Relaxed structures: P42/mnm GeO2(110) on Pnma YF3(010)

3 cells of GeO2(110) on 2 of YF3(010), with [1-10] along [100]; the film is strained by +2.4% and +0.6% in the plane and +0.0% along its normal. The learned potential PET-MAD placed the film on the substrate, for up to three pairs of terminations. DFT then relaxed up to 6 Å on each side of the interface, with the rest of the substrate held and the rest of the film rigid, and the same atoms of each slab alone.

The strained slab of P42/mnm GeO2(110) alone (36 Ge and 72 O atoms), relaxed in r2SCAN+rVV10:
108
Lattice="0 6.3697 0 -8.6792 0 0 0 0 32" pbc="T T F"
O -6.471 1.413 6.995
O -3.58 1.414 6.991
O -0.688 1.415 6.993
Ge -7.92 1.414 8.058
Ge -5.024 1.413 8.059
Ge -2.135 1.412 8.058
O -7.919 3.427 8.091
O -5.027 3.426 8.09
O -2.135 3.425 8.089
O -7.921 5.77 8.091
O -5.026 5.771 8.09
O -2.135 5.768 8.092
Ge -6.473 4.599 8.353
Ge -3.581 4.598 8.353
Ge -0.688 4.597 8.353
O -6.472 1.415 9.416
O -3.578 1.409 9.42
O -0.687 1.411 9.417
O -6.474 4.596 10.157
O -3.58 4.596 10.158
O -0.688 4.596 10.158
O -7.921 0.165 11.34
O -5.025 0.165 11.342
O -2.133 0.165 11.34
Ge -6.472 1.411 11.281
Ge -3.579 1.412 11.283
Ge -0.688 1.413 11.282
O -7.918 2.659 11.339
O -5.026 2.659 11.341
O -2.134 2.662 11.34
Ge -7.92 4.597 11.385
Ge -5.027 4.597 11.385
Ge -2.134 4.599 11.385
O -6.473 4.599 12.539
O -3.58 4.599 12.539
O -0.687 4.599 12.539
O -6.473 1.415 13.242
O -3.58 1.415 13.242
O -0.687 1.415 13.242
Ge -7.92 1.415 14.445
Ge -5.027 1.415 14.445
Ge -2.134 1.415 14.445
O -7.92 3.369 14.445
O -5.027 3.369 14.445
O -2.134 3.369 14.445
Ge -6.473 4.6 14.445
Ge -3.58 4.6 14.445
Ge -0.687 4.6 14.445
O -7.92 5.832 14.445
O -5.027 5.832 14.445
O -2.134 5.832 14.445
O -6.473 1.415 15.649
O -3.58 1.415 15.649
O -0.687 1.415 15.649
O -6.473 4.599 16.352
O -3.58 4.599 16.352
O -0.687 4.599 16.352
O -7.92 0.184 17.555
O -5.027 0.184 17.555
O -2.134 0.184 17.555
Ge -6.473 1.415 17.555
Ge -3.58 1.415 17.555
Ge -0.687 1.415 17.555
O -7.92 2.647 17.555
O -5.027 2.647 17.555
O -2.134 2.647 17.555
Ge -7.92 4.6 17.555
Ge -5.027 4.6 17.555
Ge -2.134 4.6 17.555
O -6.473 4.599 18.759
O -3.58 4.599 18.759
O -0.687 4.599 18.759
O -6.473 1.415 19.461
O -3.58 1.415 19.461
O -0.687 1.415 19.461
Ge -7.92 1.413 20.614
Ge -5.027 1.413 20.614
Ge -2.134 1.413 20.614
O -7.92 3.351 20.659
O -5.027 3.351 20.659
O -2.134 3.351 20.659
Ge -6.473 4.599 20.713
Ge -3.58 4.599 20.713
Ge -0.687 4.599 20.713
O -7.92 5.846 20.663
O -5.027 5.846 20.663
O -2.134 5.846 20.663
O -6.474 1.415 21.846
O -3.581 1.415 21.846
O -0.688 1.415 21.846
O -6.473 4.596 22.585
O -3.579 4.596 22.585
O -0.686 4.596 22.585
Ge -6.475 1.414 23.651
Ge -3.582 1.414 23.651
Ge -0.689 1.414 23.651
O -7.92 0.243 23.925
O -5.027 0.243 23.925
O -2.134 0.243 23.925
O -7.921 2.582 23.929
O -5.029 2.582 23.929
O -2.135 2.582 23.929
Ge -7.923 4.598 23.939
Ge -5.029 4.598 23.939
Ge -2.136 4.598 23.939
O -6.476 4.601 25.01
O -3.583 4.601 25.01
O -0.69 4.601 25.01
